Relaxed crystal structures

BiFeO4 (I41md), relaxed in r2SCAN+U+rVV10:
{"group": "I4_1md", "cell": {"a": 6.731, "c": 6.376}, "sites": [["Bi", "4a", 0, 0, 0], ["Fe", "4a", 0, 0, 0.4833], ["O", "8b", 0, 0.3011, 0.5004], ["O", "8b", 0, 0.3111, 0.9855]]}

Fe(NO3)2 (Pbca), relaxed in r2SCAN+U+rVV10:
{"group": "Pbca", "cell": {"a": 7.36, "b": 7.535, "c": 7.59}, "sites": [["Fe", "4a", 0, 0, 0], ["N", "8c", 0.1764, 0.1757, 0.3246], ["O", "8c", 0.0543, 0.2099, 0.8139], ["O", "8c", 0.1879, 0.0561, 0.2125], ["O", "8c", 0.2112, 0.6828, 0.4489]]}

Fe(NO3)2 (P21/c), relaxed in r2SCAN+U+rVV10:
{"group": "P2_1/n", "cell": {"a": 8.072, "b": 5.183, "c": 4.703, "beta": 92.22}, "sites": [["Fe", "2a", 0, 0, 0], ["N", "4e", 0.1519, 0.2707, 0.5063], ["O", "4e", 0.0193, 0.235, 0.6303], ["O", "4e", 0.1542, 0.2535, 0.2399], ["O", "4e", 0.2804, 0.3273, 0.6469]]}

Fe(NO3)2 (C2/c), relaxed in r2SCAN+U+rVV10:
{"group": "C2/c", "cell": {"a": 7.859, "b": 6.513, "c": 9.482, "beta": 121.86}, "sites": [["Fe", "4a", 0, 0, 0], ["N", "8f", 0.7217, 0.9172, 0.1237], ["O", "8f", 0.5892, 0.8121, 0.0062], ["O", "8f", 0.8203, 0.0453, 0.0965], ["O", "8f", 0.7502, 0.8991, 0.2651]]}

Fe2O(NO3)4 (Fdd2), relaxed in r2SCAN+U+rVV10:
{"group": "Fdd2", "cell": {"a": 27.573, "b": 14.111, "c": 4.824}, "sites": [["Fe", "16b", 0.0531, 0.028, 0], ["N", "16b", 0.1142, 0.1618, -0.0036], ["N", "16b", 0.9787, 0.1274, 0.3754], ["O", "8a", 0, 0, 0.8069], ["O", "16b", 0.1178, 0.0983, 0.1762], ["O", "16b", 0.0799, 0.156, 0.8253], ["O", "16b", 0.1431, 0.2292, -0.0204], ["O", "16b", 0.0222, 0.1111, 0.3015], ["O", "16b", 0.9436, 0.0827, 0.2595], ["O", "16b", 0.9702, 0.1839, 0.5557]]}

Fe2O(NO3)4 (C2/c), relaxed in r2SCAN+U+rVV10:
{"group": "C2/c", "cell": {"a": 10.155, "b": 6.402, "c": 15.212, "beta": 105.94}, "sites": [["Fe", "8f", 0.9545, 1.0027, 0.8421], ["N", "8f", 0.8999, 0.7473, -0.0007], ["N", "8f", 0.793, 0.7675, 0.6754], ["O", "4e", 0, 0.8705, 0.25], ["O", "8f", 0.7827, 0.8544, 0.7466], ["O", "8f", 0.9028, 0.7583, 0.6541], ["O", "8f", 0.6901, 0.6819, 0.6226], ["O", "8f", 0.8861, 0.7541, 0.9144], ["O", "8f", 0.9097, 0.9254, 0.041], ["O", "8f", 0.8989, 0.5855, 0.0395]]}

Fe2O(NO3)4 (C2), relaxed in r2SCAN+U+rVV10:
{"group": "C2", "cell": {"a": 9.564, "b": 7.747, "c": 7.385, "beta": 115.16}, "sites": [["Fe", "4c", 0.1616, 0, 0.1964], ["N", "4c", 0.3391, 0.7649, 0.5485], ["N", "4c", 0.1034, 0.7435, 0.8467], ["O", "2a", 0, 0.095, 0], ["O", "4c", 0.2046, 0.8201, 0.9894], ["O", "4c", 0.9634, 0.785, 0.7718], ["O", "4c", 0.1356, 0.6145, 0.7686], ["O", "4c", 0.3346, 0.8298, 0.3897], ["O", "4c", 0.3605, 0.6011, 0.5659], ["O", "4c", 0.3252, 0.8482, 0.679]]}

Fe2O(NO3)4 (C2), relaxed in r2SCAN+U+rVV10:
{"group": "C2", "cell": {"a": 10.308, "b": 6.154, "c": 8.551, "beta": 123.4}, "sites": [["Fe", "4c", 0.1633, 0, 0.1948], ["N", "4c", 0.3476, 0.7158, 0.5551], ["N", "4c", 0.0921, 0.6971, 0.8656], ["O", "2a", 0, 0.1304, 0], ["O", "4c", 0.1989, 0.7918, 0.0081], ["O", "4c", 0.9532, 0.7056, 0.8168], ["O", "4c", 0.1208, 0.5879, 0.7653], ["O", "4c", 0.3403, 0.8132, 0.4239], ["O", "4c", 0.4437, 0.5683, 0.6411], ["O", "4c", 0.2573, 0.7602, 0.6078]]}

FeO(ClO4) (C2/c), relaxed in r2SCAN+U+rVV10:
{"group": "C2/c", "cell": {"a": 6.906, "b": 8.399, "c": 6.795, "beta": 113.91}, "sites": [["Fe", "4b", 0, 0.5, 0], ["Cl", "4e", 0, 0.1588, 0.25], ["O", "4e", 0, 0.5645, 0.25], ["O", "8f", 0.1607, 0.0587, 0.4052], ["O", "8f", 0.095, 0.2563, 0.1369]]}

FeO(NO3) (Pna21), relaxed in r2SCAN+U+rVV10:
{"group": "Pna2_1", "cell": {"a": 8.039, "b": 6.819, "c": 5.762}, "sites": [["Fe", "4a", 0.1, 1.0477, 0], ["N", "4a", 0.0829, 0.3748, 0.3193], ["O", "4a", 0.022, 0.9199, 0.247], ["O", "4a", 0.162, 0.3117, 0.1435], ["O", "4a", 0.942, 0.3246, 0.3644], ["O", "4a", 0.1566, 0.4975, 0.45]]}

Fe(NO3)F (Pna21), relaxed in r2SCAN+U+rVV10:
{"group": "Pna2_1", "cell": {"a": 8.243, "b": 5.836, "c": 6.457}, "sites": [["Fe", "4a", 0.0882, 1.0236, 0], ["N", "4a", 0.0932, 0.3725, 0.3268], ["F", "4a", 0.0286, 0.8678, 0.2589], ["O", "4a", 0.1646, 0.3255, 0.1605], ["O", "4a", 0.9516, 0.3064, 0.3583], ["O", "4a", 0.164, 0.4888, 0.4629]]}
